Relaxed structures: P63/mcm Ti5Si3(0001) on Fm-3m Pd(111)

1 cell of Ti5Si3(0001) on 7 of Pd(111), with [2-1-10] along [2-31]; the film is strained by −2.0% and −2.0% in the plane and +1.0% along its normal. The learned potential PET-MAD placed the film on the substrate, for up to three pairs of terminations. DFT then relaxed up to 6 Å on each side of the interface, with the rest of the substrate held and the rest of the film rigid, and the same atoms of each slab alone.

The strained slab of P63/mcm Ti5Si3(0001) alone (15 Si and 25 Ti atoms), relaxed in r2SCAN+rVV10:
40
Lattice="-1.3779 7.1597 0 -5.5115 -4.7731 0 0 0 25.92" pbc="T T F"
Ti -4.135 3.991 6.556
Si -3.542 -1.057 7.699
Si -5.565 2.255 7.705
Si -1.913 3.618 7.698
Ti -5.497 -2.778 8.007
Ti -3.097 1.421 8.002
Ti -2.425 6.177 8.005
Ti -5.512 0.011 8.941
Ti -4.132 3.994 9.08
Si -4.728 -2.066 10.407
Ti -2.747 -0.385 10.373
Si -4.102 1.734 10.403
Ti -6.548 2.61 10.375
Ti -1.729 2.594 10.374
Si -2.194 5.151 10.407
Ti -5.511 0.015 11.675
Ti -4.133 3.992 11.662
Ti -5.521 -2.775 12.963
Si -3.545 -1.067 12.963
Ti -3.092 1.402 12.964
Si -5.559 2.259 12.962
Si -1.92 3.626 12.963
Ti -2.411 6.192 12.962
Ti -5.512 0.017 14.244
Ti -4.135 3.992 14.247
Si -4.729 -2.068 15.509
Ti -2.744 -0.38 15.536
Si -4.099 1.735 15.513
Ti -6.554 2.609 15.535
Ti -1.726 2.588 15.536
Si -2.197 5.151 15.51
Ti -4.135 3.995 16.812
Ti -5.514 0.016 16.948
Ti -5.536 -2.81 17.918
Ti -3.051 1.409 17.919
Ti -2.437 6.229 17.917
Si -3.561 -1.089 18.172
Si -5.528 2.259 18.17
Si -1.936 3.654 18.172
Ti -4.137 3.997 19.34

The interface (42 Pd, 15 Si and 25 Ti atoms), relaxed in r2SCAN+rVV10:
82
Lattice="-1.3779 7.1597 0 -5.5115 -4.7731 0 0 0 38.4" pbc="T T F"
Pd -5.509 -1.591 7.044
Pd -2.753 -1.591 7.044
Pd -4.131 0.795 7.044
Pd -1.375 0.795 7.044
Pd -5.509 3.182 7.044
Pd -2.753 3.182 7.044
Pd -1.375 5.568 7.044
Pd -5.511 -3.185 9.299
Pd -4.133 -0.799 9.299
Pd -1.377 -0.799 9.299
Pd -5.51 1.588 9.299
Pd -2.755 1.588 9.299
Pd -4.133 3.975 9.299
Pd -1.377 3.975 9.299
Pd -4.134 -2.387 11.527
Pd -5.511 0 11.527
Pd -2.756 0 11.527
Pd 0 0 11.527
Pd -4.134 2.387 11.527
Pd -1.378 2.387 11.527
Pd -2.756 4.773 11.527
Pd -2.62 -1.633 13.721
Pd -2.859 3.089 13.724
Pd -5.538 3.322 13.72
Pd -5.552 -1.571 13.801
Pd -4.129 0.752 13.803
Pd -1.34 5.598 13.8
Pd -1.375 0.799 13.95
Pd -3.846 -1.039 15.825
Pd -5.441 1.963 15.824
Pd -1.724 3.864 15.825
Pd -5.561 -3.054 16.307
Pd -1.242 -0.804 16.311
Pd -2.834 1.493 16.305
Pd -4.128 3.979 16.935
Pd -5.503 0.007 17.373
Pd -3.118 -0.24 18.408
Pd -6.481 2.197 18.41
Pd -1.404 2.841 18.407
Pd -4.303 -2.536 19.082
Pd -3.901 2.324 19.085
Pd -2.801 5.012 19.082
Ti -5.502 0.007 19.74
Ti -1.368 0.806 19.663
Si -5.494 -2.217 21.174
Ti -3.082 -1.383 21.168
Si -3.579 1.128 21.172
Ti -5.508 2.8 21.169
Ti -2.406 3.381 21.165
Si -1.922 5.886 21.169
Ti -5.502 0.01 22.407
Ti -1.369 0.801 22.385
Ti -4.451 -2.581 23.723
Si -3.286 -0.352 23.704
Si -6.298 2.107 23.706
Ti -3.786 2.213 23.721
Si -1.41 3.041 23.702
Ti -2.758 5.165 23.72
Ti -5.502 0.007 24.989
Ti -1.369 0.804 24.989
Si -5.456 -2.236 26.273
Ti -3.087 -1.394 26.273
Si -3.583 1.17 26.272
Ti -5.496 2.801 26.273
Ti -2.414 3.39 26.272
Si -1.957 5.862 26.273
Ti -5.501 0.009 27.561
Ti -1.371 0.803 27.56
Ti -4.452 -2.584 28.814
Si -6.302 2.1 28.849
Ti -3.783 2.216 28.816
Si -1.403 3.044 28.848
Ti -2.761 5.166 28.814
Si -3.292 -0.346 28.852
Ti -5.504 0.007 30.259
Ti -1.37 0.805 30.259
Ti -3.082 -1.441 31.261
Ti -5.463 2.828 31.262
Ti -2.457 3.406 31.26
Si -5.447 -2.239 31.369
Si -3.586 1.18 31.365
Si -1.968 5.855 31.366

The strained slab of P63/mcm Ti5Si3(0001) alone (15 Si and 25 Ti atoms), relaxed in r2SCAN+rVV10:
40
Lattice="-1.3779 7.1597 0 -5.5115 -4.7731 0 0 0 25.6" pbc="T T F"
Ti -5.504 0.005 7.017
Ti -1.369 0.805 7.017
Si -5.469 -2.232 8.205
Si -3.581 1.158 8.202
Si -1.949 5.869 8.201
Ti -3.091 -1.386 8.506
Ti -5.503 2.791 8.506
Ti -2.407 3.389 8.505
Ti -5.502 0.008 9.568
Ti -1.369 0.801 9.568
Ti -4.46 -2.581 10.904
Si -3.288 -0.359 10.927
Si -6.292 2.107 10.927
Ti -3.781 2.201 10.903
Si -1.413 3.046 10.926
Ti -2.751 5.174 10.903
Ti -5.501 0.007 12.184
Ti -1.368 0.802 12.185
Si -5.455 -2.237 13.477
Ti -3.085 -1.395 13.478
Si -3.582 1.169 13.476
Ti -5.494 2.8 13.477
Ti -2.412 3.389 13.476
Si -1.955 5.861 13.477
Ti -5.5 0.008 14.765
Ti -1.369 0.802 14.764
Ti -4.451 -2.585 16.018
Ti -3.781 2.215 16.02
Ti -2.76 5.165 16.018
Si -3.291 -0.347 16.056
Si -6.3 2.099 16.054
Si -1.401 3.043 16.052
Ti -5.503 0.006 17.463
Ti -1.368 0.804 17.463
Ti -3.081 -1.442 18.465
Ti -5.462 2.827 18.466
Ti -2.455 3.405 18.464
Si -5.445 -2.24 18.573
Si -3.584 1.179 18.569
Si -1.967 5.854 18.57

The interface (42 Pd, 15 Si and 25 Ti atoms), relaxed in r2SCAN+rVV10:
82
Lattice="-1.3779 7.1597 0 -5.5115 -4.7731 0 0 0 38.4" pbc="T T F"
Pd -5.509 -1.591 6.834
Pd -2.753 -1.591 6.834
Pd -4.131 0.795 6.834
Pd -1.375 0.795 6.834
Pd -5.509 3.182 6.834
Pd -2.753 3.182 6.834
Pd -1.375 5.568 6.834
Pd -5.511 -3.185 9.089
Pd -4.133 -0.799 9.089
Pd -1.377 -0.799 9.089
Pd -5.51 1.588 9.089
Pd -2.755 1.588 9.089
Pd -4.133 3.975 9.089
Pd -1.377 3.975 9.089
Pd -4.134 -2.387 11.317
Pd -5.511 0 11.317
Pd -2.756 0 11.317
Pd 0 0 11.317
Pd -4.134 2.387 11.317
Pd -1.378 2.387 11.317
Pd -2.756 4.773 11.317
Pd -2.755 3.182 13.55
Pd -5.512 -1.6 13.556
Pd -2.746 -1.587 13.555
Pd -4.141 0.802 13.556
Pd -1.373 0.797 13.562
Pd -5.513 3.18 13.56
Pd -1.379 5.572 13.562
Pd -5.503 -3.203 15.844
Pd -4.13 -0.792 15.776
Pd -1.357 -0.778 15.844
Pd -5.531 1.602 15.846
Pd -2.745 1.589 15.786
Pd -4.138 3.976 15.786
Pd -1.374 3.988 15.788
Pd -4.124 -2.372 18.075
Pd -5.494 -0.01 18.076
Pd -2.764 -0.004 18.077
Pd -4.1 2.375 18.05
Pd -1.373 2.416 18.051
Pd -2.774 4.756 18.052
Pd -6.883 2.386 18.703
Si -5.532 -2.553 20.027
Si -1.902 -1.133 20.029
Si -4.945 1.3 20.026
Ti -2.409 1.42 20.209
Ti -4.445 3.77 20.21
Ti -1.391 4.359 20.21
Ti -4.127 -0.796 21.189
Ti -6.88 2.387 21.337
Si -4.082 -3.025 22.647
Si -6.079 0.281 22.646
Si -2.217 0.357 22.645
Ti -4.123 2.005 22.59
Ti -1.042 2.58 22.59
Ti -3.08 4.96 22.591
Ti -4.126 -0.795 23.903
Ti -6.882 2.386 23.919
Si -5.551 -2.529 25.206
Si -1.912 -1.162 25.207
Si -4.915 1.304 25.206
Ti -2.403 1.404 25.206
Ti -4.462 3.773 25.207
Ti -1.38 4.37 25.207
Ti -4.127 -0.796 26.493
Ti -6.882 2.388 26.492
Si -4.082 -3.038 27.747
Si -6.089 0.288 27.745
Si -2.207 0.362 27.745
Ti -4.116 1.997 27.785
Ti -1.038 2.588 27.786
Ti -3.089 4.959 27.785
Ti -4.127 -0.796 29.097
Ti -6.882 2.388 29.096
Ti -2.408 1.422 30.187
Ti -4.446 3.771 30.187
Ti -1.39 4.36 30.187
Si -5.527 -2.537 30.441
Si -1.919 -1.134 30.44
Si -4.934 1.291 30.441
Ti -4.13 -0.792 31.649
Ti -6.884 2.387 31.65

The strained slab of P63/mcm Ti5Si3(0001) alone (15 Si and 25 Ti atoms), relaxed in r2SCAN+rVV10:
40
Lattice="-1.3779 7.1597 0 -5.5115 -4.7731 0 0 0 25.6" pbc="T T F"
Si -1.903 -1.202 6.946
Si -4.884 1.33 6.947
Si -5.585 -2.518 6.955
Ti -2.4 1.382 7.162
Ti -4.477 3.781 7.159
Ti -1.361 4.381 7.162
Ti -4.122 -0.794 8.106
Ti -6.88 2.383 8.106
Si -4.097 -3.033 9.55
Si -6.075 0.298 9.553
Si -2.2 0.346 9.554
Ti -4.112 1.998 9.569
Ti -1.04 2.59 9.572
Ti -3.088 4.956 9.569
Ti -4.124 -0.798 10.833
Ti -6.879 2.386 10.833
Si -5.549 -2.53 12.127
Si -1.91 -1.163 12.128
Si -4.913 1.303 12.127
Ti -2.401 1.403 12.127
Ti -4.46 3.772 12.128
Ti -1.378 4.369 12.127
Ti -4.125 -0.797 13.414
Ti -6.88 2.387 13.413
Si -4.08 -3.039 14.667
Si -6.087 0.287 14.666
Si -2.205 0.361 14.666
Ti -4.114 1.996 14.705
Ti -1.036 2.587 14.707
Ti -3.087 4.958 14.705
Ti -4.125 -0.797 16.017
Ti -6.88 2.387 16.017
Ti -2.406 1.421 17.108
Ti -4.444 3.771 17.108
Ti -1.388 4.36 17.108
Si -5.525 -2.538 17.362
Si -1.917 -1.135 17.36
Si -4.932 1.29 17.362
Ti -4.128 -0.793 18.57
Ti -6.882 2.386 18.57
